Relaxed structures from a DFT study of Ru at the Σ5 (210)[001] symmetric tilt grain boundary in fcc Cu

They can include metastable forms and reference structures, such as a clean host or a free molecule. Learned potentials proposed many of the starting structures, and made any amorphous part.

A periodic cell (Cu180Ru, net moment 0.5 μB), relaxed in r2SCAN with the first 30 atoms held:
181
Lattice="10.727 0 0 3.5757 7.9954 0 0 0 24.6857" pbc="T T T"
Cu 2.682 3.903 0
Cu 6.257 3.903 0
Cu 9.833 3.903 0
Cu 4.47 7.901 0
Cu 8.045 7.901 0
Cu 11.621 7.901 0
Cu 4.47 2.358 1.133
Cu 8.045 2.358 1.133
Cu 11.621 2.358 1.133
Cu 6.257 6.355 1.133
Cu 9.833 6.355 1.133
Cu 13.409 6.355 1.133
Cu 2.682 0.771 1.672
Cu 6.257 0.771 1.672
Cu 9.833 0.771 1.672
Cu 4.47 4.769 1.672
Cu 8.045 4.769 1.672
Cu 11.621 4.769 1.672
Cu 2.682 0.771 23.013
Cu 6.257 0.771 23.013
Cu 9.833 0.771 23.013
Cu 4.47 4.769 23.013
Cu 8.045 4.769 23.013
Cu 11.621 4.769 23.013
Cu 4.47 2.358 23.553
Cu 8.045 2.358 23.553
Cu 11.621 2.358 23.553
Cu 6.257 6.355 23.553
Cu 9.833 6.355 23.553
Cu 13.409 6.355 23.553
Cu 2.68 3.205 2.55
Cu 6.258 3.203 2.549
Cu 9.836 3.204 2.549
Cu 4.47 7.199 2.548
Cu 8.045 7.198 2.549
Cu 11.621 7.198 2.555
Cu 0.896 1.561 3.388
Cu 4.465 1.561 3.388
Cu 8.047 1.562 3.38
Cu 2.68 5.557 3.395
Cu 6.258 5.552 3.389
Cu 9.834 5.554 3.395
Cu 4.466 3.972 4.139
Cu 8.049 3.968 4.143
Cu 11.621 3.976 4.146
Cu 6.255 7.969 4.131
Cu 9.828 7.97 4.132
Cu 13.415 7.971 4.131
Cu 2.677 2.376 4.945
Cu 6.253 2.371 4.939
Cu 9.841 2.376 4.942
Cu 4.475 6.366 4.94
Cu 8.04 6.364 4.94
Cu 11.619 6.369 4.956
Cu 0.902 0.768 5.749
Cu 4.455 0.764 5.745
Cu 8.05 0.773 5.714
Cu 6.258 4.747 5.751
Cu 2.682 4.765 5.766
Cu 9.831 4.758 5.77
Cu 8.048 3.147 6.539
Cu 4.462 3.16 6.531
Cu 11.624 3.172 6.544
Cu 6.256 7.155 6.523
Cu 9.813 7.156 6.51
Cu 13.429 7.16 6.512
Cu 2.679 1.565 7.341
Cu 6.24 1.553 7.316
Cu 9.85 1.563 7.332
Cu 4.492 5.542 7.334
Cu 8.023 5.536 7.329
Cu 11.617 5.557 7.367
Cu 11.62 7.979 8.019
Cu 8.02 7.949 8.128
Cu 4.493 7.955 8.137
Cu 6.258 3.925 8.15
Cu 9.822 3.941 8.17
Cu 2.687 3.956 8.162
Cu 8.035 2.331 8.921
Cu 4.468 2.36 8.91
Cu 11.626 2.373 8.918
Cu 6.261 6.353 8.911
Cu 9.77 6.35 8.871
Cu 13.465 6.355 8.87
Cu 2.683 0.736 9.741
Cu 6.212 0.737 9.71
Cu 9.871 0.735 9.718
Cu 4.505 4.708 9.743
Cu 8.01 4.698 9.74
Cu 11.613 4.72 9.769
Cu 11.615 7.199 10.236
Cu 9.791 3.116 10.632
Cu 2.708 3.156 10.614
Cu 4.504 7.16 10.608
Cu 8.015 7.157 10.613
Cu 6.266 3.123 10.662
Cu 8.035 1.471 11.199
Cu 0.916 1.571 11.197
Cu 4.451 1.562 11.203
Cu 6.261 5.547 11.206
Cu 9.752 5.531 11.169
Cu 2.753 5.554 11.169
Cu 9.923 0.044 12.34
Cu 6.16 0.052 12.344
Cu 8.029 3.944 12.343
Ru 11.618 3.949 12.344
Cu 4.48 3.986 12.342
Cu 11.611 6.466 12.341
Cu 6.256 7.988 12.342
Cu 8.036 1.477 13.486
Cu 0.909 1.568 13.485
Cu 4.451 1.565 13.482
Cu 6.26 5.55 13.479
Cu 9.751 5.534 13.514
Cu 2.75 5.554 13.517
Cu 6.264 3.126 14.024
Cu 9.789 3.121 14.055
Cu 2.703 3.154 14.071
Cu 4.501 7.16 14.077
Cu 8.013 7.16 14.072
Cu 11.614 7.203 14.447
Cu 2.68 0.738 14.941
Cu 4.502 4.709 14.941
Cu 8.009 4.7 14.946
Cu 11.611 4.723 14.919
Cu 6.213 0.74 14.973
Cu 9.869 0.737 14.968
Cu 8.033 2.335 15.764
Cu 4.466 2.362 15.775
Cu 11.625 2.374 15.766
Cu 6.259 6.356 15.774
Cu 9.768 6.355 15.813
Cu 13.462 6.357 15.815
Cu 6.256 3.927 16.534
Cu 9.82 3.943 16.516
Cu 2.685 3.957 16.522
Cu 4.491 7.955 16.548
Cu 8.019 7.95 16.555
Cu 11.618 7.98 16.666
Cu 2.678 1.567 17.343
Cu 11.616 5.559 17.319
Cu 6.239 1.555 17.368
Cu 9.848 1.565 17.354
Cu 4.49 5.544 17.352
Cu 8.022 5.538 17.355
Cu 8.046 3.149 18.147
Cu 11.622 3.174 18.14
Cu 4.461 3.162 18.155
Cu 6.255 7.157 18.163
Cu 9.812 7.159 18.176
Cu 13.427 7.162 18.173
Cu 0.901 0.77 18.935
Cu 4.454 0.765 18.939
Cu 6.257 4.747 18.933
Cu 2.68 4.766 18.918
Cu 9.831 4.758 18.916
Cu 8.049 0.774 18.971
Cu 2.677 2.377 19.74
Cu 6.252 2.371 19.746
Cu 9.84 2.377 19.742
Cu 4.475 6.366 19.745
Cu 8.039 6.364 19.745
Cu 11.619 6.371 19.73
Cu 4.464 3.973 20.546
Cu 8.048 3.968 20.543
Cu 11.621 3.976 20.538
Cu 6.255 7.97 20.555
Cu 9.828 7.971 20.554
Cu 13.415 7.972 20.554
Cu 0.896 1.562 21.298
Cu 4.465 1.561 21.297
Cu 8.046 1.562 21.306
Cu 2.679 5.557 21.29
Cu 6.258 5.552 21.296
Cu 9.835 5.554 21.291
Cu 2.679 3.205 22.135
Cu 6.257 3.202 22.135
Cu 9.835 3.204 22.136
Cu 4.47 7.199 22.137
Cu 8.045 7.199 22.136
Cu 11.621 7.199 22.131

A periodic cell (Cu179Ru), relaxed in r2SCAN with the first 30 atoms held:
180
Lattice="10.727 0 0 3.5757 7.9954 0 0 0 24.6857" pbc="T T T"
Cu 2.682 3.903 0
Cu 6.257 3.903 0
Cu 9.833 3.903 0
Cu 4.47 7.901 0
Cu 8.045 7.901 0
Cu 11.621 7.901 0
Cu 4.47 2.358 1.133
Cu 8.045 2.358 1.133
Cu 11.621 2.358 1.133
Cu 6.257 6.355 1.133
Cu 9.833 6.355 1.133
Cu 13.409 6.355 1.133
Cu 2.682 0.771 1.672
Cu 6.257 0.771 1.672
Cu 9.833 0.771 1.672
Cu 4.47 4.769 1.672
Cu 8.045 4.769 1.672
Cu 11.621 4.769 1.672
Cu 2.682 0.771 23.013
Cu 6.257 0.771 23.013
Cu 9.833 0.771 23.013
Cu 4.47 4.769 23.013
Cu 8.045 4.769 23.013
Cu 11.621 4.769 23.013
Cu 4.47 2.358 23.553
Cu 8.045 2.358 23.553
Cu 11.621 2.358 23.553
Cu 6.257 6.355 23.553
Cu 9.833 6.355 23.553
Cu 13.409 6.355 23.553
Cu 2.683 3.21 2.559
Cu 6.257 3.21 2.56
Cu 9.833 3.208 2.559
Cu 4.469 7.208 2.56
Cu 8.046 7.208 2.558
Cu 11.621 7.207 2.56
Cu 0.894 1.574 3.403
Cu 4.47 1.574 3.403
Cu 8.044 1.574 3.403
Cu 2.683 5.572 3.402
Cu 6.256 5.573 3.401
Cu 9.832 5.573 3.403
Cu 11.619 3.994 4.146
Cu 4.47 3.994 4.152
Cu 8.044 3.993 4.151
Cu 6.257 7.991 4.153
Cu 9.833 7.988 4.154
Cu 13.407 7.991 4.154
Cu 2.683 2.399 4.963
Cu 6.257 2.397 4.965
Cu 9.83 2.397 4.964
Cu 4.468 6.398 4.966
Cu 8.043 6.397 4.966
Cu 11.624 6.395 4.969
Cu 0.894 0.797 5.779
Cu 4.469 0.796 5.779
Cu 8.043 0.792 5.78
Cu 2.683 4.793 5.775
Cu 6.256 4.796 5.775
Cu 9.831 4.795 5.775
Cu 11.619 3.203 6.539
Cu 4.472 3.2 6.555
Cu 8.041 3.2 6.552
Cu 6.255 7.202 6.558
Cu 9.832 7.195 6.558
Cu 13.408 7.198 6.56
Cu 2.686 1.598 7.365
Cu 6.258 1.594 7.369
Cu 9.824 1.597 7.366
Cu 4.471 5.603 7.367
Cu 8.041 5.598 7.365
Cu 11.619 5.594 7.372
Cu 0.888 0.011 8.185
Cu 4.473 0.002 8.186
Cu 2.687 4.009 8.168
Cu 6.257 4.004 8.174
Cu 9.823 4.005 8.168
Cu 11.618 7.994 8.189
Cu 4.482 2.417 8.931
Cu 8.029 2.419 8.934
Cu 11.619 2.435 8.895
Cu 6.256 6.429 8.935
Cu 9.831 6.413 8.94
Cu 13.406 6.417 8.94
Cu 2.685 0.797 9.784
Cu 6.255 0.781 9.79
Cu 9.827 0.794 9.787
Cu 4.485 4.793 9.766
Cu 8.026 4.796 9.771
Cu 11.619 4.777 9.784
Cu 2.723 3.248 10.621
Cu 9.789 3.247 10.62
Cu 4.472 7.216 10.65
Cu 6.255 3.217 10.663
Cu 8.037 7.217 10.664
Cu 11.62 7.211 10.665
Cu 4.465 1.633 11.219
Cu 8.044 1.631 11.22
Cu 2.692 5.632 11.218
Cu 6.251 5.628 11.22
Cu 9.821 5.635 11.217
Ru 0.892 1.693 11.283
Cu 6.253 0.051 12.345
Cu 4.465 4.043 12.344
Cu 8.044 4.046 12.34
Cu 11.616 4.088 12.341
Cu 2.679 0.032 12.368
Cu 9.83 0.025 12.365
Cu 4.463 1.56 13.486
Cu 8.047 1.557 13.486
Cu 6.263 5.55 13.487
Cu 2.669 5.558 13.489
Cu 9.83 5.562 13.485
Cu 0.886 1.518 13.594
Cu 2.664 3.141 14.01
Cu 6.257 3.143 14.01
Cu 9.839 3.145 14.009
Cu 4.469 7.12 14.041
Cu 8.046 7.143 14.021
Cu 11.609 7.14 14.02
Cu 2.699 0.708 14.938
Cu 6.254 0.716 14.912
Cu 9.807 0.706 14.94
Cu 4.463 4.704 14.906
Cu 8.048 4.705 14.912
Cu 11.613 4.713 14.924
Cu 4.469 2.362 15.754
Cu 8.039 2.359 15.756
Cu 11.616 2.366 15.802
Cu 6.259 6.347 15.756
Cu 9.827 6.35 15.759
Cu 13.403 6.349 15.76
Cu 2.682 3.94 16.511
Cu 6.255 3.94 16.506
Cu 9.826 3.939 16.514
Cu 4.467 7.939 16.505
Cu 8.051 7.936 16.511
Cu 11.608 7.933 16.511
Cu 2.687 1.545 17.327
Cu 6.255 1.547 17.322
Cu 9.823 1.544 17.329
Cu 4.469 5.544 17.318
Cu 8.041 5.541 17.321
Cu 11.618 5.54 17.325
Cu 4.469 3.156 18.135
Cu 8.04 3.154 18.137
Cu 9.83 7.15 18.136
Cu 6.257 7.153 18.132
Cu 13.405 7.152 18.133
Cu 11.619 3.158 18.152
Cu 0.892 0.755 18.908
Cu 4.47 0.756 18.91
Cu 8.041 0.754 18.912
Cu 2.682 4.756 18.911
Cu 6.255 4.754 18.909
Cu 9.829 4.753 18.912
Cu 2.682 2.365 19.724
Cu 6.255 2.366 19.725
Cu 9.831 2.365 19.726
Cu 4.468 6.364 19.721
Cu 8.043 6.364 19.722
Cu 11.619 6.362 19.724
Cu 4.47 3.969 20.534
Cu 8.044 3.969 20.535
Cu 11.62 3.971 20.54
Cu 6.257 7.967 20.533
Cu 9.832 7.966 20.533
Cu 13.408 7.965 20.534
Cu 0.894 1.555 21.285
Cu 4.469 1.555 21.286
Cu 8.044 1.555 21.286
Cu 2.683 5.553 21.286
Cu 6.257 5.554 21.285
Cu 9.832 5.553 21.285
Cu 2.682 3.198 22.125
Cu 6.257 3.2 22.126
Cu 9.832 3.198 22.125
Cu 4.47 7.197 22.125
Cu 8.045 7.196 22.125
Cu 11.62 7.196 22.126

A slab (Cu179Ru), relaxed in r2SCAN with the first 30 atoms held:
180
Lattice="10.727 0 0 3.5757 7.9954 0 0 0 36.25" pbc="T T F"
Cu 2.678 0.809 16.051
Cu 6.254 0.809 16.051
Cu 9.829 0.809 16.051
Cu 4.466 4.806 16.051
Cu 8.042 4.806 16.051
Cu 11.617 4.806 16.051
Cu 4.466 2.399 16.594
Cu 8.042 2.399 16.594
Cu 11.617 2.399 16.594
Cu 6.254 6.396 16.594
Cu 9.829 6.396 16.594
Cu 13.405 6.396 16.594
Cu 2.678 3.949 17.728
Cu 6.254 3.949 17.728
Cu 9.829 3.949 17.728
Cu 4.466 7.947 17.728
Cu 8.042 7.947 17.728
Cu 11.617 7.947 17.728
Cu 4.466 2.401 18.861
Cu 8.042 2.401 18.861
Cu 11.617 2.401 18.861
Cu 6.254 6.399 18.861
Cu 9.829 6.399 18.861
Cu 13.405 6.399 18.861
Cu 2.678 0.811 19.405
Cu 6.254 0.811 19.405
Cu 9.829 0.811 19.405
Cu 4.466 4.809 19.405
Cu 8.042 4.809 19.405
Cu 11.617 4.809 19.405
Cu 0.887 1.621 6.488
Cu 4.462 1.619 6.489
Cu 8.038 1.62 6.49
Cu 2.675 5.617 6.49
Cu 6.251 5.618 6.491
Cu 9.825 5.618 6.49
Cu 2.675 3.202 7.162
Cu 6.25 3.202 7.163
Cu 9.826 3.202 7.163
Cu 4.463 7.2 7.163
Cu 8.038 7.2 7.164
Cu 11.614 7.199 7.163
Cu 2.674 0.786 7.911
Cu 6.25 0.786 7.912
Cu 9.827 0.786 7.911
Cu 4.463 4.784 7.913
Cu 8.038 4.784 7.913
Cu 11.614 4.784 7.912
Cu 4.462 2.42 8.766
Cu 8.039 2.42 8.767
Cu 11.614 2.42 8.765
Cu 6.25 6.418 8.768
Cu 9.826 6.418 8.767
Cu 13.402 6.418 8.766
Cu 0.887 0.016 9.56
Cu 4.463 0.016 9.561
Cu 8.039 0.016 9.559
Cu 2.675 4.013 9.56
Cu 6.251 4.013 9.56
Cu 9.827 4.013 9.559
Cu 2.676 1.604 10.349
Cu 6.252 1.605 10.35
Cu 9.828 1.605 10.35
Cu 4.464 5.603 10.351
Cu 8.04 5.603 10.351
Cu 11.616 5.603 10.35
Cu 4.465 3.204 11.157
Cu 8.04 3.205 11.157
Cu 11.616 3.204 11.156
Cu 6.252 7.202 11.159
Cu 9.828 7.203 11.157
Cu 13.404 7.202 11.158
Cu 0.889 0.81 11.954
Cu 4.464 0.81 11.953
Cu 8.041 0.81 11.951
Cu 2.677 4.808 11.953
Cu 6.253 4.807 11.952
Cu 9.828 4.808 11.951
Cu 2.676 2.416 12.755
Cu 6.253 2.415 12.756
Cu 9.828 2.416 12.756
Cu 4.464 6.413 12.758
Cu 8.04 6.414 12.757
Cu 11.616 6.413 12.757
Cu 2.677 0.016 13.565
Cu 6.253 0.016 13.564
Cu 9.828 0.016 13.565
Cu 4.465 4.014 13.563
Cu 8.041 4.014 13.564
Cu 11.615 4.014 13.563
Cu 0.889 1.6 14.328
Cu 4.465 1.601 14.327
Cu 8.04 1.601 14.326
Cu 2.677 5.598 14.327
Cu 6.253 5.599 14.327
Cu 9.828 5.598 14.326
Cu 2.678 3.24 15.161
Cu 6.254 3.24 15.162
Cu 9.83 3.24 15.162
Cu 4.466 7.238 15.163
Cu 8.042 7.239 15.162
Cu 11.617 7.238 15.163
Cu 2.677 3.241 20.29
Cu 6.254 3.241 20.293
Cu 9.831 3.241 20.293
Cu 4.466 7.239 20.294
Cu 8.042 7.236 20.294
Cu 11.618 7.237 20.293
Cu 0.889 1.601 21.132
Cu 4.466 1.6 21.129
Cu 8.041 1.601 21.131
Cu 2.681 5.598 21.134
Cu 6.251 5.6 21.132
Cu 9.827 5.599 21.133
Cu 2.677 0.017 21.89
Cu 6.252 0.017 21.883
Cu 9.828 0.017 21.884
Cu 4.464 4.013 21.885
Cu 8.04 4.016 21.883
Cu 11.617 4.016 21.886
Cu 2.677 2.415 22.697
Cu 6.252 2.416 22.701
Cu 9.827 2.415 22.699
Cu 4.464 6.413 22.706
Cu 8.039 6.415 22.706
Cu 11.616 6.411 22.699
Cu 0.886 0.806 23.505
Cu 4.466 0.805 23.505
Cu 8.04 0.808 23.505
Cu 2.677 4.802 23.51
Cu 6.251 4.807 23.506
Cu 9.828 4.805 23.505
Cu 4.464 3.208 24.289
Cu 8.04 3.208 24.287
Cu 11.614 3.207 24.29
Cu 6.248 7.205 24.301
Cu 9.836 7.201 24.29
Cu 13.398 7.202 24.291
Cu 2.678 1.608 25.094
Cu 6.253 1.605 25.1
Cu 9.823 1.606 25.102
Cu 4.46 5.597 25.107
Cu 8.04 5.605 25.098
Cu 11.616 5.598 25.106
Cu 0.871 -0.001 25.904
Cu 8.036 0.005 25.904
Cu 2.673 3.994 25.911
Cu 6.255 3.999 25.901
Cu 9.822 4.002 25.901
Cu 8.055 7.992 25.9
Cu 4.476 2.427 26.698
Cu 8.037 2.419 26.694
Cu 11.599 2.423 26.695
Cu 6.247 6.391 26.697
Cu 9.83 6.41 26.698
Cu 13.395 6.412 26.697
Ru 2.676 0.812 27.547
Cu 6.253 0.825 27.494
Cu 9.818 0.82 27.495
Cu 4.454 4.818 27.494
Cu 8.043 4.819 27.486
Cu 11.613 4.81 27.494
Cu 6.254 3.199 28.347
Cu 9.82 3.19 28.347
Cu 11.609 7.183 28.334
Cu 2.671 3.206 28.384
Cu 4.437 7.171 28.379
Cu 8.06 7.175 28.373
Cu 0.85 1.616 29.128
Cu 4.498 1.624 29.129
Cu 8.034 1.618 29.096
Cu 2.652 5.607 29.096
Cu 6.262 5.604 29.089
Cu 9.829 5.6 29.094
Cu 2.677 0.008 29.848
Cu 6.28 0.026 29.777
Cu 9.787 0.032 29.78
Cu 8.04 4.027 29.774
Cu 11.589 4.028 29.791
Cu 4.479 4.054 29.779

A slab (Cu179Ru, net moment 0.6 μB), relaxed in r2SCAN with the first 30 atoms held:
180
Lattice="10.727 0 0 3.5757 7.9954 0 0 0 36.25" pbc="T T F"
Cu 2.678 0.809 16.051
Cu 6.254 0.809 16.051
Cu 9.829 0.809 16.051
Cu 4.466 4.806 16.051
Cu 8.042 4.806 16.051
Cu 11.617 4.806 16.051
Cu 4.466 2.399 16.594
Cu 8.042 2.399 16.594
Cu 11.617 2.399 16.594
Cu 6.254 6.396 16.594
Cu 9.829 6.396 16.594
Cu 13.405 6.396 16.594
Cu 2.678 3.949 17.728
Cu 6.254 3.949 17.728
Cu 9.829 3.949 17.728
Cu 4.466 7.947 17.728
Cu 8.042 7.947 17.728
Cu 11.617 7.947 17.728
Cu 4.466 2.401 18.861
Cu 8.042 2.401 18.861
Cu 11.617 2.401 18.861
Cu 6.254 6.399 18.861
Cu 9.829 6.399 18.861
Cu 13.405 6.399 18.861
Cu 2.678 0.811 19.405
Cu 6.254 0.811 19.405
Cu 9.829 0.811 19.405
Cu 4.466 4.809 19.405
Cu 8.042 4.809 19.405
Cu 11.617 4.809 19.405
Cu 0.887 1.621 6.49
Cu 4.463 1.621 6.49
Cu 8.038 1.621 6.49
Cu 2.675 5.618 6.49
Cu 6.251 5.619 6.49
Cu 9.826 5.618 6.49
Cu 2.675 3.202 7.163
Cu 6.251 3.202 7.163
Cu 9.826 3.202 7.164
Cu 4.463 7.2 7.163
Cu 8.038 7.2 7.163
Cu 11.614 7.2 7.163
Cu 2.675 0.787 7.912
Cu 6.25 0.787 7.912
Cu 9.826 0.787 7.912
Cu 4.463 4.784 7.912
Cu 8.038 4.785 7.913
Cu 11.614 4.785 7.913
Cu 4.463 2.421 8.767
Cu 8.039 2.421 8.767
Cu 11.615 2.421 8.767
Cu 6.251 6.419 8.767
Cu 9.827 6.419 8.767
Cu 13.402 6.419 8.767
Cu 0.888 0.017 9.56
Cu 4.464 0.017 9.56
Cu 8.039 0.017 9.56
Cu 2.676 4.014 9.56
Cu 6.251 4.014 9.56
Cu 9.827 4.015 9.56
Cu 2.677 1.606 10.35
Cu 6.252 1.606 10.35
Cu 9.828 1.606 10.35
Cu 4.465 5.604 10.35
Cu 8.04 5.604 10.351
Cu 11.616 5.604 10.351
Cu 4.465 3.206 11.158
Cu 8.041 3.206 11.157
Cu 11.616 3.205 11.157
Cu 6.253 7.203 11.158
Cu 9.829 7.203 11.158
Cu 13.404 7.204 11.158
Cu 0.889 0.811 11.952
Cu 4.465 0.811 11.952
Cu 8.04 0.811 11.952
Cu 2.677 4.809 11.952
Cu 6.253 4.809 11.951
Cu 9.829 4.809 11.952
Cu 2.677 2.417 12.757
Cu 6.253 2.417 12.757
Cu 9.828 2.417 12.757
Cu 4.465 6.415 12.757
Cu 8.04 6.415 12.757
Cu 11.616 6.415 12.758
Cu 2.677 0.017 13.564
Cu 6.252 0.017 13.564
Cu 9.828 0.017 13.564
Cu 4.465 4.015 13.564
Cu 8.04 4.015 13.563
Cu 11.616 4.015 13.563
Cu 0.889 1.601 14.326
Cu 4.465 1.601 14.327
Cu 8.04 1.601 14.326
Cu 2.677 5.599 14.327
Cu 6.253 5.599 14.326
Cu 9.828 5.599 14.327
Cu 2.678 3.241 15.162
Cu 6.254 3.241 15.163
Cu 9.829 3.24 15.162
Cu 4.466 7.238 15.162
Cu 8.042 7.238 15.162
Cu 11.617 7.239 15.163
Cu 2.678 3.24 20.293
Cu 6.255 3.241 20.294
Cu 9.829 3.24 20.295
Cu 4.465 7.237 20.293
Cu 8.042 7.239 20.295
Cu 11.618 7.237 20.294
Cu 0.888 1.6 21.132
Cu 4.466 1.601 21.132
Cu 8.041 1.601 21.132
Cu 2.677 5.599 21.131
Cu 6.255 5.6 21.132
Cu 9.826 5.599 21.131
Cu 2.675 0.018 21.885
Cu 6.256 0.017 21.888
Cu 9.826 0.017 21.887
Cu 4.464 4.015 21.884
Cu 8.041 4.015 21.889
Cu 11.615 4.016 21.885
Cu 2.674 2.418 22.7
Cu 6.253 2.416 22.703
Cu 9.828 2.418 22.705
Cu 4.463 6.415 22.701
Cu 8.042 6.415 22.704
Cu 11.614 6.412 22.703
Cu 0.886 0.81 23.509
Cu 4.465 0.808 23.502
Cu 8.04 0.81 23.51
Cu 2.675 4.808 23.507
Cu 6.252 4.807 23.505
Cu 9.828 4.804 23.511
Cu 4.464 3.211 24.289
Cu 8.039 3.209 24.297
Cu 11.615 3.209 24.296
Cu 6.251 7.206 24.288
Cu 9.828 7.205 24.297
Cu 13.401 7.209 24.293
Cu 2.684 1.605 25.096
Cu 6.245 1.605 25.102
Cu 9.823 1.606 25.107
Cu 4.464 5.606 25.101
Cu 8.04 5.604 25.103
Cu 11.611 5.606 25.105
Cu 0.889 0.008 25.901
Cu 4.464 0.001 25.902
Cu 8.033 0 25.91
Cu 2.677 4.003 25.9
Cu 6.247 4.004 25.903
Cu 9.827 4 25.916
Cu 4.46 2.421 26.695
Cu 8.017 2.41 26.697
Cu 11.634 2.41 26.693
Cu 6.248 6.417 26.688
Cu 9.824 6.413 26.709
Cu 13.404 6.414 26.688
Cu 2.682 0.817 27.49
Cu 6.239 0.818 27.495
Cu 9.825 0.799 27.481
Cu 4.46 4.831 27.491
Cu 8.024 4.833 27.496
Cu 11.628 4.838 27.498
Cu 2.683 3.208 28.34
Cu 6.236 3.202 28.345
Cu 4.467 7.201 28.347
Cu 8.037 7.192 28.341
Ru 9.828 3.187 28.392
Cu 11.606 7.195 28.36
Cu 0.935 1.609 29.107
Cu 4.453 1.618 29.09
Cu 7.994 1.602 29.109
Cu 2.683 5.641 29.097
Cu 6.243 5.622 29.089
Cu 9.823 5.622 29.13
Cu 2.695 0.018 29.786
Cu 6.222 0.034 29.792
Cu 9.829 0.075 29.768
Cu 4.459 4.043 29.776
Cu 7.99 4.034 29.821
Cu 11.661 4.042 29.822
